Relaxed structures: Im-3m Mo(110) on R-3m Bi2Se3(0001)

13 cells of Mo(110) on 6 of Bi2Se3(0001), with [1-15] along [1-210]; the film is strained by +2.5% and −4.3% in the plane and +0.5% along its normal. The learned potential PET-MAD placed the film on the substrate, for up to three pairs of terminations. DFT then relaxed up to 6 Å on each side of the interface, with the rest of the substrate held and the rest of the film rigid, and the same atoms of each slab alone.

The interface (Bi36Mo78Se54), relaxed in r2SCAN+rVV10:
168
Lattice="-8.2951 0 0 2.0738 -10.7757 0 0 0 53.76" pbc="T T F"
Se -6.213 -10.769 6.843
Se -2.066 -10.769 6.843
Se -4.139 -7.177 6.843
Se 0.008 -7.177 6.843
Se -6.213 -3.585 6.843
Se -2.066 -3.585 6.843
Bi -4.141 -9.572 8.382
Bi 0.006 -9.572 8.382
Bi -6.215 -5.98 8.382
Bi -2.067 -5.98 8.382
Bi -4.141 -2.388 8.382
Bi 0.006 -2.388 8.382
Se -6.216 -8.378 10.318
Se -2.069 -8.378 10.318
Se -4.143 -4.786 10.318
Se 0.005 -4.786 10.318
Se -6.216 -1.194 10.318
Se -2.069 -1.194 10.318
Bi -4.148 -7.184 12.237
Bi 0 -7.184 12.237
Bi -6.221 -3.592 12.237
Bi -2.074 -3.592 12.237
Bi -4.148 0 12.237
Bi 0 0 12.237
Se -4.148 -9.578 13.796
Se 0 -9.578 13.796
Se -6.221 -5.986 13.796
Se -2.074 -5.986 13.796
Se -4.148 -2.395 13.796
Se 0 -2.395 13.796
Se -6.221 -8.381 16.542
Se -2.074 -8.381 16.542
Se -4.148 -4.789 16.542
Se 0 -4.789 16.542
Se -6.221 -1.197 16.542
Se -2.074 -1.197 16.542
Bi -4.148 -7.184 18.101
Bi 0 -7.184 18.101
Bi -6.221 -3.592 18.101
Bi -2.074 -3.592 18.101
Bi -4.148 0 18.101
Bi 0 0 18.101
Se -4.148 -9.578 20.037
Se 0 -9.578 20.037
Se -6.221 -5.986 20.037
Se -2.074 -5.986 20.037
Se -4.148 -2.395 20.037
Se 0 -2.395 20.037
Bi -6.221 -8.381 21.972
Bi -2.074 -8.381 21.972
Bi -4.148 -4.789 21.972
Bi 0 -4.789 21.972
Bi -6.221 -1.197 21.972
Bi -2.074 -1.197 21.972
Se -4.148 -7.184 23.531
Se 0 -7.184 23.531
Se -6.221 -3.592 23.531
Se -2.074 -3.592 23.531
Se -4.148 0 23.531
Se 0 0 23.531
Se -4.148 -9.578 26.278
Se 0 -9.578 26.278
Se -6.221 -5.986 26.278
Se -2.074 -5.986 26.278
Se -4.148 -2.395 26.278
Se 0 -2.395 26.278
Bi -6.221 -8.381 27.836
Bi -2.074 -8.381 27.836
Bi -4.148 -4.789 27.836
Bi 0 -4.789 27.836
Bi -6.221 -1.197 27.836
Bi -2.074 -1.197 27.836
Se -1.995 -3.543 29.637
Se -2.088 -10.721 29.722
Se -0.005 -0.018 29.696
Se 0.009 -7.187 29.782
Se -6.283 -3.624 29.826
Se -4.184 -7.092 30.021
Bi -6.365 -5.942 31.247
Bi -3.81 -2.494 31.439
Bi 0.098 -10.61 31.595
Bi -2.646 -5.489 31.857
Bi -4.996 -9.759 33.552
Bi 0.147 -1.772 33.553
Se -4.102 -6.833 33.904
Se -1.929 -9.885 34.035
Se -0.484 -4.982 33.975
Se 0.728 -7.983 34.078
Se -5.646 -3.886 34.098
Se -2.834 -2.486 34.249
Mo -7.343 -3.904 35.944
Mo 1.674 -10.551 36.016
Mo -3.564 -9.747 36.041
Mo -0.647 -8.896 35.999
Mo -5.895 -8.027 36
Mo 0.136 -6.382 36.014
Mo -5.061 -5.583 35.983
Mo -2.03 -4.703 36.013
Mo -6.553 -1.338 36.018
Mo -3.471 -0.63 36.022
Mo -2.885 -7.168 36.094
Mo -4.372 -3.078 36.112
Mo -1.262 -2.14 36.124
Mo -5.186 -10.094 38.244
Mo 0.929 -8.433 38.219
Mo -4.333 -7.627 38.24
Mo -1.312 -6.794 38.236
Mo -6.612 -5.947 38.203
Mo -0.59 -4.295 38.229
Mo 0.311 -1.82 38.246
Mo -4.985 -0.985 38.246
Mo -1.983 -0.138 38.233
Mo -2.121 -9.277 38.282
Mo -3.604 -5.126 38.253
Mo -5.837 -3.478 38.273
Mo -2.764 -2.648 38.32
Mo 1.63 -10.516 40.478
Mo -3.635 -9.688 40.483
Mo -0.611 -8.857 40.485
Mo -5.891 -8.024 40.471
Mo -2.861 -7.196 40.49
Mo 0.178 -6.367 40.473
Mo -5.078 -5.548 40.481
Mo -2.035 -4.728 40.491
Mo -7.304 -3.889 40.481
Mo -4.29 -3.058 40.493
Mo -1.264 -2.22 40.484
Mo -6.528 -1.385 40.49
Mo -3.485 -0.567 40.492
Mo -5.159 -10.098 42.733
Mo -2.128 -9.27 42.733
Mo 0.903 -8.441 42.733
Mo -4.361 -7.612 42.733
Mo -1.33 -6.783 42.733
Mo -6.595 -5.954 42.733
Mo -3.564 -5.125 42.733
Mo -0.533 -4.296 42.733
Mo -5.797 -3.467 42.733
Mo -2.766 -2.638 42.733
Mo 0.265 -1.81 42.733
Mo -4.999 -0.981 42.733
Mo -1.969 -0.152 42.733
Mo 1.623 -10.513 44.967
Mo -3.641 -9.684 44.967
Mo -0.61 -8.855 44.967
Mo -5.874 -8.026 44.967
Mo -2.843 -7.197 44.967
Mo 0.188 -6.369 44.967
Mo -5.076 -5.54 44.967
Mo -2.046 -4.711 44.967
Mo -7.31 -3.882 44.967
Mo -4.279 -3.053 44.967
Mo -1.248 -2.224 44.967
Mo -6.512 -1.395 44.967
Mo -3.481 -0.566 44.967
Mo -5.155 -10.101 47.116
Mo -2.124 -9.272 47.116
Mo 0.907 -8.443 47.116
Mo -4.357 -7.614 47.116
Mo -1.326 -6.785 47.116
Mo -6.59 -5.956 47.116
Mo -3.559 -5.127 47.116
Mo -0.528 -4.298 47.116
Mo -5.793 -3.47 47.116
Mo -2.762 -2.641 47.116
Mo 0.269 -1.812 47.116
Mo -4.995 -0.983 47.116
Mo -1.964 -0.154 47.116

The strained slab of Im-3m Mo(110) alone (Mo78), relaxed in r2SCAN+rVV10:
78
Lattice="-8.2951 0 0 2.0738 -10.7757 0 0 0 24" pbc="T T F"
Mo 1.625 -10.497 6.463
Mo -3.639 -9.668 6.462
Mo -0.607 -8.841 6.461
Mo -5.871 -8.012 6.462
Mo -2.841 -7.183 6.463
Mo 0.19 -6.354 6.463
Mo -5.075 -5.524 6.462
Mo -2.045 -4.695 6.461
Mo -7.308 -3.867 6.462
Mo -4.275 -3.04 6.462
Mo -1.244 -2.21 6.462
Mo -6.509 -1.381 6.463
Mo -3.479 -0.552 6.463
Mo -5.154 -10.084 8.612
Mo -2.123 -9.255 8.612
Mo 0.908 -8.426 8.612
Mo -4.357 -7.597 8.612
Mo -1.326 -6.768 8.612
Mo -6.59 -5.94 8.612
Mo -3.559 -5.111 8.612
Mo -0.528 -4.282 8.612
Mo -5.792 -3.453 8.612
Mo -2.761 -2.624 8.612
Mo 0.27 -1.795 8.612
Mo -4.995 -0.966 8.612
Mo -1.964 -0.137 8.612
Mo 1.626 -10.499 10.855
Mo -3.639 -9.67 10.855
Mo -0.607 -8.841 10.855
Mo -5.872 -8.012 10.856
Mo -2.841 -7.183 10.855
Mo 0.19 -6.354 10.855
Mo -5.074 -5.526 10.856
Mo -2.043 -4.696 10.855
Mo -7.307 -3.867 10.855
Mo -4.276 -3.038 10.855
Mo -1.246 -2.21 10.856
Mo -6.51 -1.381 10.856
Mo -3.479 -0.551 10.856
Mo -5.155 -10.084 13.113
Mo -2.124 -9.255 13.113
Mo 0.907 -8.426 13.113
Mo -4.357 -7.597 13.113
Mo -1.326 -6.768 13.113
Mo -6.591 -5.939 13.113
Mo -3.56 -5.11 13.113
Mo -0.529 -4.282 13.113
Mo -5.793 -3.453 13.113
Mo -2.762 -2.624 13.113
Mo 0.269 -1.795 13.113
Mo -4.995 -0.966 13.113
Mo -1.965 -0.137 13.113
Mo 1.628 -10.498 15.346
Mo -3.637 -9.669 15.346
Mo -0.606 -8.841 15.346
Mo -5.87 -8.012 15.346
Mo -2.839 -7.183 15.346
Mo 0.192 -6.354 15.346
Mo -5.072 -5.525 15.346
Mo -2.042 -4.696 15.346
Mo -7.306 -3.867 15.346
Mo -4.275 -3.038 15.346
Mo -1.244 -2.209 15.346
Mo -6.508 -1.38 15.346
Mo -3.477 -0.551 15.346
Mo -5.151 -10.086 17.496
Mo -2.12 -9.257 17.496
Mo 0.911 -8.428 17.496
Mo -4.353 -7.599 17.496
Mo -1.322 -6.771 17.496
Mo -6.586 -5.942 17.496
Mo -3.555 -5.113 17.496
Mo -0.524 -4.284 17.496
Mo -5.789 -3.455 17.496
Mo -2.758 -2.626 17.496
Mo 0.273 -1.797 17.496
Mo -4.991 -0.968 17.496
Mo -1.96 -0.139 17.496
